Relaxed structures: amorphous SiO2/HfO2 with an oxide layer of 75% Tb and 25% W

Each slab has the added oxide between SiO2 below and HfO2 above. Learned potentials melted, quenched and relaxed it. DFT then relaxed only its middle, for up to 12 steps.

A slab (Hf24O111Si24Tb6W2), relaxed in r2SCAN:
167
Lattice="10.5 0 0 0 10.5 0 0 0 30" pbc="T T F"
O 4.412 6.795 5.4
O 7.144 5.593 5.501
O 6.762 8.245 5.54
O 9.366 8.758 5.548
O 7.743 0.365 5.734
O 1.712 7.989 5.73
O 1.966 5.513 5.936
Si 6.051 6.814 5.915
O 9.973 4.476 5.983
Si 2.872 6.86 6.121
Si 7.913 9.271 6.129
O 7.751 3.126 6.279
Si 8.308 4.665 6.305
O 5.55 1.588 6.41
Si 0.274 8.526 6.368
Si 7.18 1.645 6.609
Si 0.908 4.649 6.842
O 0.64 10.018 6.859
O 3.124 0.401 6.961
O 1.903 3.441 7.365
Si 4.538 0.977 7.528
O 5.881 6.712 7.527
O 10.245 7.582 7.568
O 8.402 5.485 7.702
O 3.268 7.054 7.698
Si 1.796 0.036 7.83
O 7.734 9.245 7.777
O 4.245 4.676 7.903
O 7.498 1.3 8.187
O 0.429 5.288 8.274
Si 4.544 6.226 8.285
Si 3.195 3.532 8.377
Si 9.655 6.299 8.353
O 5.365 10.351 8.378
O 4.045 2.17 8.486
O 1.057 1.199 8.725
Si 6.973 10.341 8.736
O 2.264 9.379 8.876
O 2.759 3.902 9.908
O 4.609 6.532 9.853
O 9.279 6.597 9.895
Si 0.498 1.12 10.242
O 7.286 10.127 10.249
O 9.56 1.742 10.467
Si 2.225 9.398 10.488
O 0.73 10.114 10.858
O 3.367 10.435 11.053
O 1.48 1.974 11.19
Si 2.535 3.131 11.28
Si 5.336 6.469 11.284
O 2.113 8.073 11.316
O 5.775 4.86 11.413
Si 9.204 6.518 11.508
O 7.615 2.946 11.606
O 6.344 7.619 11.599
O 3.897 2.434 11.933
Si 8.956 2.099 11.961
O 8.162 5.48 12.115
O 0.131 5.892 12.123
O 9.105 7.991 12.155
Tb 7.21 9.587 12.223
Si 3.999 0.77 12.28
Si 7.082 4.31 12.253
O 2.05 4.133 12.476
O 4.245 6.392 12.537
O 5.421 0.336 12.74
O 9.993 3.243 12.654
O 8.707 0.756 12.766
Tb 0.613 8.473 12.838
Si 0.467 4.498 12.957
O 2.877 0.728 13.557
Tb 4.425 4.131 13.573
O 6.522 4.073 13.737
Si 3.923 7.129 13.944
O 2.394 7.7 13.981
O 0.605 4.893 14.505
O 0.497 10.059 14.461
O 4.923 8.14 14.635
O 3.657 5.763 14.87
W 1.743 0.724 14.999
O 0.029 7.556 15.314
O 1.201 2.344 15.369
O 4.432 2.821 15.397
Hf 1.663 6.383 15.434
O 5.51 0.315 15.832
W 5.8 1.974 16.334
O 2.679 10.494 16.306
O 7.601 1.865 16.473
Tb 4.353 8.971 16.544
Hf 10.142 8.959 16.663
O 10.198 0.395 16.765
O 1.943 5.092 16.914
O 7.048 6.742 16.928
O 2.563 7.64 16.887
O 5.976 4.131 16.969
Tb 0.179 3.729 17.162
O 8.655 4.597 17.209
Si 7.177 5.146 17.382
O 8.33 9.161 17.513
Tb 3.671 3.946 17.569
Hf 8.602 0.789 17.974
O 5.111 1.855 17.973
O 2.04 2.568 18.085
O 0.519 8.501 18.371
O 5.578 8.963 18.463
O 9.945 2.199 18.634
Hf 2.047 6.907 18.715
Hf 7.173 7.726 18.671
O 0.432 5.523 18.776
O 3.766 5.779 18.926
O 6.81 5.599 18.992
O 7.469 1.924 19.357
O 3.05 8.318 19.706
O 9.047 10.476 19.824
Hf 2.239 2.061 19.933
O 3.906 3.338 19.856
O 8.816 7.529 19.895
O 3.806 0.635 20.042
Hf 5.542 1.936 20.11
Hf 10.443 9.156 20.225
Hf 5.21 5.398 20.256
Hf 9.796 5.795 20.305
Hf 4.639 9.271 20.287
Hf 9.252 2.307 20.462
O 8.787 4.135 20.565
O 5.912 7.351 20.612
O 1.075 0.306 20.686
O 0.863 7.221 20.727
O 6.185 0.143 20.819
O 0.966 3.409 20.755
O 6.177 3.745 20.839
O 4.973 2.007 22.383
O 10.226 2.005 22.359
O 4.972 5.506 22.382
O 10.225 5.504 22.359
O 4.971 9.005 22.383
O 10.225 9.005 22.359
O 2.255 1.999 22.568
O 7.5 2.008 22.567
O 2.253 5.501 22.566
O 7.499 5.505 22.567
O 2.254 9.001 22.569
O 7.497 9.006 22.569
Hf 1.14 0.25 22.847
Hf 1.14 3.75 22.844
Hf 1.139 7.251 22.844
Hf 6.384 0.257 22.864
Hf 6.384 3.756 22.865
Hf 6.384 7.255 22.864
Hf 8.977 2.005 23.947
Hf 8.977 5.504 23.947
Hf 8.976 9.004 23.947
Hf 3.72 1.999 23.966
Hf 3.719 5.5 23.964
Hf 3.72 9 23.966
O 5.015 0.254 24.339
O 10.267 0.255 24.315
O 5.015 3.754 24.34
O 10.27 3.752 24.315
O 5.015 7.251 24.339
O 10.269 7.255 24.314
O 2.571 0.25 24.387
O 7.829 0.258 24.382
O 2.572 3.75 24.382
O 7.83 3.757 24.383
O 2.572 7.249 24.382
O 7.83 7.255 24.381

A slab (Hf24O111Si24Tb6W2), relaxed in r2SCAN:
167
Lattice="10.5 0 0 0 10.5 0 0 0 30" pbc="T T F"
O 4.008 6.889 5.461
O 0.987 2.714 5.599
O 1.86 5.415 5.588
O 1.375 8.033 5.645
O 0.278 0.039 5.792
O 5.607 4.732 5.832
O 6.736 7.254 5.846
O 9.162 8.438 5.999
Si 2.464 6.873 6.058
O 5.872 1.86 6.182
Si 0.933 4.253 6.221
Si 5.41 6.345 6.155
O 9.908 4.815 6.326
Si 0.179 8.973 6.298
O 6.916 9.828 6.445
Si 1.073 1.298 6.451
Si 6.163 3.413 6.649
Si 7.649 8.38 6.637
O 2.594 0.757 6.672
O 7.766 3.491 6.667
Si 6.219 0.589 7.179
Si 8.824 4.387 7.467
O 2.664 7.051 7.678
O 1.383 4.031 7.75
O 5.21 6.527 7.754
O 4.829 0.07 7.875
O 0.377 8.959 7.897
O 0.527 1.597 7.981
Si 3.307 0.58 8.127
O 5.564 3.476 8.149
O 8.032 5.595 8.147
O 7.77 8.082 8.247
O 7.292 1.156 8.291
Si 3.836 6.4 8.605
O 3.392 2.081 8.749
Si 0.557 3.048 8.729
O 9.531 3.603 8.707
O 3.46 4.846 8.728
Si 4.21 3.451 9.013
O 2.446 10.055 9.089
Si 8.131 6.821 9.195
Si 1.176 9.082 9.246
O 9.695 6.947 9.615
Si 7.434 1.077 9.909
O 4.238 7.048 10.031
O 1.576 7.687 9.961
O 0.993 3.046 10.295
O 6.944 6.646 10.296
O 0.084 9.411 10.473
O 8.825 1.069 10.61
O 4.529 3.379 10.586
O 6.084 1.005 10.664
Si 0.036 7.692 10.896
Si 5.557 6.842 11.118
Si 1.043 3.911 11.716
O 2.509 4.585 11.814
O 10.376 5.021 11.814
Tb 3.177 8.498 11.825
Si 4.107 4.199 11.945
O 5.083 5.506 11.947
O 9.211 7.461 11.864
O 3.151 0.087 11.989
O 5.333 8.127 12.008
Tb 10.363 0.506 12.164
O 1.072 7.667 12.245
Tb 4.905 1.145 12.526
Si 9.361 6.049 12.673
O 0.789 2.732 12.857
O 7.952 5.457 12.968
O 4.39 3.182 13.119
O 6.931 0.098 13.452
O 7.223 2.802 13.617
O 10.396 9.44 13.809
O 9.429 1.464 13.898
Si 0.686 7.988 13.899
O 10.234 6.54 13.979
O 2.364 8.594 13.961
Si 0.062 2.556 14.403
O 3.175 6.292 14.406
W 7.325 1.332 14.628
Tb 6.898 4.746 14.656
O 9.909 3.841 15.057
O 5.672 1.506 15.342
O 4.684 8.506 15.345
O 1.055 1.693 15.379
Si 3.383 5.231 15.622
O 0.823 7.806 15.606
W 3.087 7.992 15.61
O 2.273 4.086 15.691
O 4.862 4.551 15.723
O 8.376 0.784 16.122
Tb 0.006 10.127 16.112
Tb 10.391 5.736 16.177
O 8.081 5.911 16.151
O 7.188 3.315 16.398
O 2.429 9.459 16.663
O 3.192 6.472 16.773
O 3.669 1.443 16.963
Hf 5.176 2.865 17.024
Hf 1.871 2.628 17.167
O 10.406 1.706 17.688
Hf 8.395 2.263 17.668
O 0.854 4.297 17.774
O 9.741 9.255 17.913
Hf 7.681 5.594 18.043
O 5.025 9.068 18.093
O 3.55 3.601 18.16
Hf 3.427 10.281 18.197
O 6.34 1.72 18.285
O 9.687 6.396 18.305
O 5.83 4.812 18.413
O 8.778 4.045 18.599
O 2.001 1.148 18.888
O 7.419 7.234 19.229
O 2.507 8.809 19.327
O 8.57 1.49 19.503
Hf 0.247 4.974 19.488
Hf 9.23 8.39 19.525
Hf 0.151 1.248 19.717
Hf 4.3 4.63 19.702
O 2.301 5.551 19.746
Hf 5.843 8.439 19.707
O 7.492 9.672 19.916
Hf 6.689 1.103 20.159
O 0.18 3.129 20.432
O 4.634 6.751 20.379
O 5.097 10.254 20.448
O 5.233 3.004 20.496
O 0.223 6.901 20.475
Hf 2.361 7.418 20.538
O 10.338 9.928 20.487
O 3.632 1.316 22.109
O 8.883 1.319 22.098
O 3.632 4.815 22.11
O 8.886 4.821 22.095
O 3.628 8.323 22.11
O 8.882 8.329 22.095
O 0.914 1.32 22.301
O 6.16 1.317 22.303
O 0.914 4.817 22.297
O 6.16 4.82 22.296
O 0.911 8.321 22.302
O 6.158 8.32 22.297
Hf 5.047 3.068 22.59
Hf 10.299 3.068 22.58
Hf 5.046 6.569 22.59
Hf 10.301 6.569 22.579
Hf 5.043 10.069 22.593
Hf 10.298 10.072 22.583
Hf 2.384 1.317 23.695
Hf 7.637 1.318 23.686
Hf 2.383 4.814 23.693
Hf 7.636 4.82 23.68
Hf 2.382 8.318 23.696
Hf 7.635 8.32 23.682
O 8.933 6.572 24.048
O 1.236 3.069 24.117
O 3.68 3.064 24.066
O 6.491 3.072 24.111
O 8.931 3.07 24.051
O 1.238 6.566 24.111
O 3.681 6.567 24.066
O 6.492 6.571 24.11
O 1.236 10.07 24.117
O 3.679 10.068 24.071
O 6.49 10.067 24.115
O 8.931 10.072 24.058

A slab (Hf24O111Si24Tb6W2), relaxed in r2SCAN:
167
Lattice="10.5 0 0 0 10.5 0 0 0 30" pbc="T T F"
O 7.545 0.778 5.496
O 10.329 0.141 5.612
O 1.851 8.677 5.724
O 4.796 1.503 5.84
O 2.401 5.958 5.941
O 2.276 0.732 5.99
O 6.737 3.185 6.008
Si 8.825 0.057 6.224
O 4.416 7.71 6.225
O 8.548 8.969 6.219
Si 6.364 1.635 6.253
Si 1.202 10.078 6.317
O 6.147 5.694 6.42
Si 2.773 7.508 6.377
O 2.776 3.269 6.5
Si 3.366 1.736 6.606
Si 2.027 4.667 6.909
O 0.393 4.509 6.956
Si 6.69 4.343 7.12
O 9.346 6.672 7.16
Si 5.548 6.995 7.181
Si 8.456 7.984 7.485
O 8.212 4.478 7.663
O 6.854 7.806 7.693
O 8.913 0.657 7.756
O 6.475 1.238 7.835
Si 9.656 5.201 7.771
O 0.888 9.844 7.907
O 2.497 7.604 7.976
O 3.584 1.217 8.122
O 5.593 3.934 8.262
O 2.55 5.073 8.398
O 4.798 6.534 8.541
Si 7.773 1.135 8.818
O 9.142 8.653 8.789
Si 3.217 6.475 8.887
Si 0.05 9.358 9.21
O 10.115 5.268 9.319
O 7.679 2.66 9.385
Si 6.152 3.23 9.627
Si 3.627 1.606 9.676
O 10.488 0.283 10.028
O 2.56 2.746 10.037
O 5.102 2.112 10.095
O 7.62 0.249 10.163
O 0.575 8.298 10.357
O 3.28 0.291 10.545
O 3.2 6.726 10.474
O 6.395 4.26 10.872
Si 10.182 4.963 10.876
O 1.158 4.545 11.271
O 9.094 3.899 11.389
Si 2.036 3.213 11.517
Si 0.184 0.646 11.604
O 9.825 6.368 11.605
Si 7.633 0.542 11.815
O 0.933 2.049 11.924
Si 7.582 3.682 11.908
Si 0.289 7.733 11.891
O 7.2 2.123 12.036
Si 3.235 7.257 12.004
Si 2.88 10.259 11.997
O 3.685 8.849 12.158
O 1.273 10.031 12.162
O 9.224 0.52 12.253
O 3.242 3.551 12.5
O 1.705 7.209 12.491
O 6.671 10.006 12.562
O 4.331 6.605 12.982
O 9.898 8.246 13.114
O 3.299 0.733 13.207
O 7.299 4.62 13.184
Tb 4.959 4.54 13.385
Tb 8.763 6.399 13.715
Tb 5.462 8.896 13.993
O 0.182 5.166 14.17
O 7.693 1.268 14.388
O 6.963 7.342 14.596
Si 2.843 0.485 14.787
O 1.247 0.37 15.111
O 3.671 9.679 15.195
O 5.165 3.909 15.395
O 3.152 1.872 15.604
O 1.661 7.098 15.612
W 0.664 5.607 15.81
O 9.545 7.004 15.844
O 8.931 9.559 15.794
W 7.884 0.622 15.931
Tb 0.535 8.925 15.921
O 6.448 9.564 16.018
O 2.011 4.462 16.347
Hf 7.712 7.86 16.413
Tb 0.784 2.364 16.478
O 9.202 1.595 16.623
Hf 4.741 2.496 16.602
O 9.843 4.414 16.593
O 6.465 1.457 16.924
O 7.171 6.298 17.537
O 1.081 1.047 18.12
O 0.746 6.088 18.12
O 1.029 8.846 18.121
O 4.004 1.067 18.192
O 4.39 3.624 18.217
O 7.699 8.899 18.22
Tb 5.822 10.136 18.334
O 4.193 6.104 18.425
O 4.04 8.886 18.413
O 0.777 3.545 18.525
O 7.698 3.826 18.503
Hf 9.546 4.781 18.565
Hf 2.48 5.022 18.699
Hf 5.995 5.124 18.687
Hf 2.483 10.238 18.79
O 9.262 6.505 19.584
Hf 0.615 7.69 19.741
O 6.072 1.309 19.808
O 9.308 1.271 19.801
Hf 0.595 2.101 19.94
Hf 4.232 2.33 19.938
Hf 4.199 7.581 19.913
Hf 7.77 7.878 19.938
Hf 7.726 2.422 19.985
O 2.33 6.503 20.057
O 6.109 6.521 20.074
O 2.479 1.172 20.28
O 2.681 3.792 20.302
O 5.944 9.002 20.349
O 5.877 3.798 20.384
O 9.536 3.758 20.383
O 9.521 8.879 20.418
O 2.384 8.982 20.395
O 0.722 2.589 22.035
O 4.223 2.589 22.033
O 7.726 2.591 22.031
O 0.715 7.84 22.028
O 4.224 7.839 22.028
O 7.735 7.841 22.028
O 0.721 5.115 22.224
O 4.222 5.114 22.225
O 7.723 5.117 22.22
O 0.723 10.368 22.222
O 4.224 10.364 22.224
O 7.726 10.367 22.219
Hf 2.47 4 22.518
Hf 5.973 4.001 22.515
Hf 9.471 3.998 22.515
Hf 9.474 9.248 22.513
Hf 2.471 9.253 22.511
Hf 5.976 9.252 22.509
Hf 0.722 1.334 23.617
Hf 4.224 1.336 23.614
Hf 7.726 1.334 23.613
Hf 0.72 6.588 23.612
Hf 4.223 6.586 23.611
Hf 7.725 6.586 23.611
O 2.473 0.188 24.039
O 5.975 0.187 24.038
O 9.473 0.183 24.04
O 2.473 2.629 23.99
O 5.975 2.628 23.986
O 9.469 2.626 23.989
O 2.471 5.44 24.04
O 5.973 5.439 24.038
O 9.47 5.435 24.04
O 2.469 7.88 23.979
O 5.976 7.879 23.98
O 9.474 7.878 23.991

A slab (Hf24O111Si24Tb6W2), relaxed in r2SCAN:
167
Lattice="10.5 0 0 0 10.5 0 0 0 30" pbc="T T F"
O 3.939 5.173 5.513
O 6.318 6.711 5.49
O 1.421 1.264 5.744
O 8.316 8.392 5.669
O 9.181 1.003 5.811
O 1.202 4.577 5.809
O 3.978 0.631 5.945
O 0.269 9.429 5.945
O 8.992 4.563 6.007
O 10.44 6.802 6.017
O 5.67 9.144 5.977
O 6.534 1.057 6.169
Si 5.37 5.598 6.182
Si 0.126 0.5 6.328
O 6.305 4.277 6.339
Si 6.825 8.054 6.252
Si 2.709 4.539 6.401
Si 9.786 8.22 6.375
Si 10.389 5.257 6.489
Si 5.329 0.082 6.62
Si 2.78 1.459 6.613
O 3.137 3.019 6.698
Si 7.97 1.132 6.892
Si 7.769 4.099 6.997
O 8.038 2.604 7.527
O 4.993 6.322 7.583
O 2.613 5.385 7.785
O 0.086 0.824 7.94
O 7.034 8.044 7.881
O 9.595 8.329 7.991
O 8.042 10.459 8.004
O 2.591 0.856 8.114
O 10.423 5.112 8.124
O 5.168 0.045 8.243
O 7.86 4.992 8.347
Si 3.793 6.082 8.626
Si 8.206 8.943 8.569
Si 1.27 0.757 9.041
Si 9.235 4.966 9.216
O 4.615 5.174 9.713
O 2.756 6.855 9.706
Si 5.093 0.197 9.849
O 1.167 2.024 10.014
O 9.119 3.652 10.119
O 9.356 6.296 10.121
O 8.032 8.866 10.141
O 1.649 10.008 10.058
O 4.355 9.291 10.362
O 1.416 4.514 10.473
O 6.436 0.759 10.553
O 3.839 1.073 10.55
Si 2.104 5.93 10.903
Si 3.035 10.121 10.93
Si 1.244 3.063 11.248
Si 4.817 5.054 11.32
Si 9.038 3.526 11.739
O 5.161 3.581 11.737
Si 9.791 6.431 11.671
Si 8.153 8.934 11.746
O 0.922 6.604 11.796
O 3.339 5.591 11.943
O 5.893 6.136 11.894
Si 7.169 1.077 12.021
O 7.795 2.577 12.127
O 10.393 2.772 12.127
O 8.394 10.491 12.119
O 9.246 7.847 12.21
O 9.211 5.05 12.338
O 2.32 3.047 12.417
O 6.772 8.515 12.509
O 2.9 10.119 12.518
Tb 4.173 2.098 12.852
Si 6.406 7.027 13.141
O 6.073 0.826 13.18
O 0.456 9.451 13.779
O 7.622 6.376 13.985
O 2.644 7.286 14.13
Tb 2.557 5.084 14.221
Hf 2.468 9.132 14.289
O 5.442 7.401 14.401
O 3.98 3.444 14.584
O 8.331 9.269 14.935
Tb 6.095 9.692 14.947
O 0.62 4.48 15.19
W 10.076 9.337 15.329
O 3.947 10.165 15.304
O 10.235 7.507 15.566
O 9.994 0.682 15.724
Hf 6.864 6.467 15.825
O 6.711 0.942 16.129
O 6.226 4.631 16.14
O 1.506 9.458 16.143
Tb 4.847 2.438 16.325
Tb 0.527 2.591 16.485
Hf 0.034 5.805 16.548
O 2.268 6.016 16.499
O 2.61 1.855 16.601
O 8.727 2.786 16.619
O 8.486 5.693 16.911
O 6.329 8.093 16.892
Hf 8.443 0.81 17.195
Hf 2.926 0.028 17.298
Hf 7.486 3.915 17.571
O 9.247 9.344 17.594
O 4.727 0.718 17.954
O 0.341 4.388 17.988
O 4.388 6.081 18.066
W 2.708 6.852 18.055
O 0.72 7.233 18.138
O 3.423 8.502 18.101
O 10.263 1.387 18.232
O 5.46 3.44 18.204
O 7.452 1.545 18.784
Tb 5.699 8.067 19.048
O 2.237 0.318 19.119
Hf 9.726 8.22 19.181
O 7.883 4.459 19.428
O 2.65 3.655 19.464
O 7.861 7.521 19.497
Hf 5.709 1.216 19.612
Hf 4.409 4.499 19.592
O 2.498 6.167 19.747
Hf 0.656 1.016 19.904
Hf 0.943 4.596 19.886
O 10.237 9.765 20.348
O 5.449 9.877 20.309
O 5.607 6.157 20.383
O 9.98 6.245 20.419
O 0.083 2.92 20.511
O 5.106 2.883 20.568
Hf 7.792 5.83 20.65
O 1.295 1.111 22.109
O 6.546 1.112 22.111
O 1.296 4.621 22.107
O 6.546 4.617 22.111
O 1.297 8.118 22.108
O 6.546 8.118 22.111
O 4.018 1.121 22.305
O 9.268 1.122 22.305
O 4.019 4.621 22.306
O 9.267 4.621 22.303
O 4.018 8.12 22.304
O 9.27 8.12 22.304
Hf 5.133 2.871 22.598
Hf 10.382 2.873 22.594
Hf 5.133 6.372 22.595
Hf 10.384 6.371 22.592
Hf 5.134 9.871 22.594
Hf 10.384 9.871 22.592
Hf 2.548 1.118 23.694
Hf 7.798 1.118 23.695
Hf 2.547 4.62 23.693
Hf 7.798 4.62 23.696
Hf 2.548 8.119 23.693
Hf 7.8 8.119 23.695
O 1.255 2.872 24.063
O 3.696 2.87 24.121
O 6.505 2.87 24.069
O 8.946 2.872 24.121
O 1.254 6.372 24.065
O 3.696 6.37 24.119
O 6.505 6.374 24.067
O 8.947 6.368 24.119
O 1.254 9.87 24.065
O 3.695 9.87 24.118
O 6.506 9.871 24.067
O 8.947 9.87 24.118

A slab (Hf24O111Si24Tb6W2), relaxed in r2SCAN:
167
Lattice="10.5 0 0 0 10.5 0 0 0 30" pbc="T T F"
O 1.486 5.811 5.408
O 1.448 0.438 5.702
O 2.027 2.975 5.664
O 0.643 8.482 5.765
O 9.312 0.175 6.083
O 3.98 1.221 6.08
Si 1.259 4.335 6.122
O 6.756 0.891 6.245
O 10.128 4.132 6.161
Si 1.515 7.2 6.317
O 5.111 9.277 6.326
Si 0.287 9.986 6.324
Si 2.407 1.551 6.398
O 3.102 7.544 6.531
Si 5.26 0.381 6.65
Si 8.188 0.898 7.057
Si 4.492 8.036 7.209
O 7.865 5.227 7.338
O 8.543 2.497 7.384
Si 9.067 4.085 7.417
O 5.612 6.841 7.405
O 1.867 4.511 7.625
O 0.76 6.857 7.724
O 0.387 9.993 7.947
O 2.063 1.444 8.028
Si 6.961 6.324 8.203
O 5.217 0.581 8.251
O 8.077 10.421 8.402
Si 0.943 5.465 8.545
O 7.754 7.709 8.636
O 10.018 4.666 8.668
O 4.125 8.691 8.666
Si 0.948 0.635 8.949
O 10.365 1.795 9.274
Si 7.755 9.165 9.367
Si 4.861 9.972 9.359
O 6.857 5.413 9.61
O 6.271 9.422 9.986
O 1.361 5.813 10.053
O 1.313 10.407 10.314
O 8.525 3.263 10.425
O 8.894 9.131 10.511
O 3.999 0.095 10.575
Si 9.995 2.604 10.629
Si 7.317 4.346 10.772
O 0.722 3.56 11.028
O 5.993 3.487 11.169
Si 1.461 4.945 11.407
O 3.084 4.867 11.682
Si 0.732 0.258 11.78
O 10.123 1.437 11.786
O 5.326 6.827 12.01
O 7.838 5.009 12.146
Si 9.036 8.844 12.107
Si 3.765 0.461 12.154
O 4.19 2.014 12.372
O 9.051 7.244 12.352
O 0.048 9.47 12.502
O 2.125 0.462 12.612
Si 5.406 3.049 12.627
O 0.738 5.522 12.685
W 3.964 6.092 12.808
O 2.911 7.516 12.812
O 7.827 9.487 12.898
O 4.362 9.874 13.141
Si 8.379 6.06 13.225
O 6.55 2.247 13.448
O 4.995 4.386 13.51
Tb 6.084 8.62 13.706
O 7.225 6.635 14.195
O 9.476 5.347 14.27
Si 0.695 5.909 14.333
Tb 1.946 9.157 14.319
O 2.413 5.617 14.442
O 0.433 7.514 14.408
O 4.643 6.672 14.655
Si 6.975 2.036 14.988
O 8.114 0.968 15.22
O 7.477 3.477 15.572
Si 3.283 6.441 15.566
O 5.721 9.557 15.656
O 3.173 0.09 15.828
O 5.622 1.751 15.826
Tb 6.112 5.17 15.783
O 0.482 9.671 15.928
O 0.634 5.513 16
O 2.697 7.855 15.999
O 10.139 2.45 16.097
Tb 9.656 7.615 16.335
Hf 9.593 0.495 16.398
Hf 9.539 4.216 16.387
W 4.746 0.187 16.629
O 7.978 5.922 16.7
O 8.386 9.313 16.706
O 3.67 5.496 16.775
O 0.696 7.424 17.958
O 4.331 9.466 17.992
O 6.28 0.485 18.058
O 3.879 1.566 18.072
O 0.85 3.956 18.129
O 6.123 4.359 18.146
Hf 1.938 5.759 18.119
Tb 2.079 9.196 18.061
O 8.915 0.689 18.332
O 1.055 0.819 18.263
O 8.803 4.187 18.293
O 6.259 7.643 18.313
Tb 7.369 2.385 18.476
O 8.74 7.566 18.561
Hf 7.517 9.341 18.604
Hf 7.373 5.965 18.748
Hf 2.164 2.471 18.809
O 3.135 7.128 19.02
O 3.146 4.372 19.079
Hf 4.783 0.594 19.817
Hf 4.787 7.902 19.757
Hf 10.226 0.585 19.917
Hf 4.899 4.07 19.878
Hf 10.076 4.063 19.923
O 0.772 5.806 19.944
Hf 10.195 7.572 19.909
O 0.712 9.274 19.894
O 5.93 2.344 20.047
O 5.646 5.949 20.128
O 6.053 9.5 20.125
O 0.769 2.411 20.269
O 8.722 2.448 20.328
O 3.432 9.538 20.314
O 8.719 9.474 20.309
O 3.429 2.268 20.411
O 8.645 5.793 20.363
O 4.569 0.648 21.997
O 9.816 0.658 21.985
O 4.573 4.151 21.995
O 9.817 4.155 21.989
O 4.573 7.643 22
O 9.82 7.652 21.99
O 2.042 0.643 22.181
O 7.288 0.658 22.189
O 2.042 4.143 22.183
O 7.29 4.16 22.194
O 2.046 7.642 22.188
O 7.291 7.655 22.192
Hf 3.158 2.395 22.474
Hf 8.404 2.408 22.474
Hf 3.16 5.891 22.478
Hf 8.406 5.907 22.478
Hf 3.159 9.394 22.48
Hf 8.403 9.407 22.472
Hf 0.569 0.646 23.569
Hf 5.82 0.653 23.583
Hf 0.57 4.144 23.573
Hf 5.819 4.153 23.585
Hf 0.571 7.644 23.574
Hf 5.821 7.651 23.587
O 9.776 2.403 23.945
O 9.773 9.407 23.943
O 1.718 2.392 23.996
O 4.526 2.403 23.952
O 6.968 2.404 24.005
O 1.715 5.891 23.997
O 4.523 5.895 23.96
O 6.968 5.907 24.011
O 9.774 5.901 23.951
O 1.714 9.393 23.997
O 4.522 9.4 23.958
O 6.965 9.405 24.002
